Relaxed structures: CaFI on PtSe2

In the stack, the two sheets are strained by up to about 3% to share a cell.

The stack (Ca24F24I24Pt16Se32), relaxed in r2SCAN+rVV10:
120
Lattice="12.6927 0 0 5.7204 14.9561 0 0 0 26.1552" pbc="T T F"
Se 5.228 1.843 7.007
Se 11.571 1.841 7.006
Se 1.977 3.712 7.005
Se 8.319 3.71 7.007
Se 5.068 5.58 7.009
Se 11.414 5.582 7.004
Se 14.51 7.45 7.008
Se 8.162 7.451 7.006
Se 4.911 9.321 7.007
Se 11.257 9.319 7.006
Se 8.004 11.189 7.004
Se 14.356 11.19 7.008
Se 11.105 13.059 7.007
Se 17.445 13.058 7.005
Se 7.852 14.928 7.006
Se 14.197 14.929 7.008
Pt 6.347 0 8.329
Pt 3.096 1.87 8.323
Pt 9.441 1.869 8.328
Pt 6.191 3.739 8.332
Pt 12.537 3.74 8.32
Pt 2.938 5.607 8.331
Pt 9.284 5.609 8.322
Pt 6.033 7.478 8.327
Pt 12.379 7.477 8.326
Pt 9.127 9.348 8.324
Pt 15.475 9.348 8.329
Pt 5.875 11.218 8.326
Pt 12.224 11.216 8.326
Pt 8.972 13.085 8.322
Pt 15.318 13.087 8.33
Pt 5.72 14.955 8.323
Se 4.211 0.021 9.639
Se 0.964 1.895 9.629
Se 10.411 3.771 9.634
Se 7.159 5.639 9.646
Se 13.498 5.635 9.648
Se 10.245 7.508 9.641
Se 6.995 9.382 9.642
Se 13.347 9.37 9.647
Se 10.099 11.241 9.643
Se 16.437 11.249 9.649
Se 6.847 13.114 9.645
Se 13.183 13.11 9.649
Se 10.565 0.031 9.651
Se 7.311 1.899 9.655
Se 4.058 3.766 9.654
Se 3.904 7.503 9.651
I 4.783 0.799 13.324
I 1.026 2.042 13.336
I 9.959 3.281 13.33
I 6.207 4.528 13.315
I 2.459 5.779 13.312
I 11.401 7.022 13.317
I 7.644 8.264 13.316
I 3.886 9.516 13.312
I 12.821 10.769 13.314
I 9.063 12.015 13.316
I 5.311 13.256 13.313
I 14.254 14.504 13.312
Ca 11.125 0.793 14.976
Ca 7.37 2.04 14.975
Ca 3.618 3.287 14.976
Ca 12.557 4.532 14.977
Ca 8.8 5.779 14.976
Ca 5.047 7.024 14.975
Ca 13.987 8.27 14.975
Ca 10.231 9.518 14.975
Ca 6.477 10.765 14.975
Ca 15.416 12.011 14.975
Ca 11.662 13.258 14.975
Ca 7.908 14.503 14.977
F 0.31 0.169 16.24
F 6.657 0.17 16.238
F 2.903 1.416 16.237
F 9.248 1.415 16.241
F 5.494 2.663 16.241
F 11.84 2.662 16.238
F 1.741 3.91 16.241
F 8.086 3.91 16.238
F 4.332 5.156 16.237
F 10.679 5.156 16.24
F 6.924 6.401 16.24
F 13.271 6.401 16.237
F 3.171 7.648 16.24
F 9.517 7.648 16.237
F 5.763 8.895 16.236
F 12.109 8.895 16.239
F 8.354 10.14 16.239
F 14.701 10.14 16.236
F 4.601 11.387 16.24
F 10.946 11.387 16.237
F 7.192 12.633 16.237
F 13.539 12.633 16.24
F 9.784 13.879 16.24
F 16.131 13.879 16.237
Ca 4.78 0.794 17.503
Ca 1.025 2.04 17.502
Ca 9.964 3.286 17.503
Ca 6.209 4.532 17.503
Ca 2.455 5.779 17.503
Ca 11.394 7.025 17.503
Ca 7.64 8.271 17.504
Ca 3.885 9.518 17.504
Ca 12.824 10.764 17.503
Ca 9.07 12.011 17.504
Ca 5.315 13.257 17.504
Ca 14.254 14.504 17.503
I 11.125 0.793 19.16
I 7.371 2.039 19.16
I 3.617 3.286 19.16
I 12.556 4.532 19.16
I 8.802 5.779 19.16
I 5.047 7.025 19.16
I 13.986 8.271 19.16
I 10.232 9.518 19.16
I 6.477 10.764 19.16
I 15.416 12.01 19.16
I 11.662 13.256 19.16
I 7.908 14.503 19.16
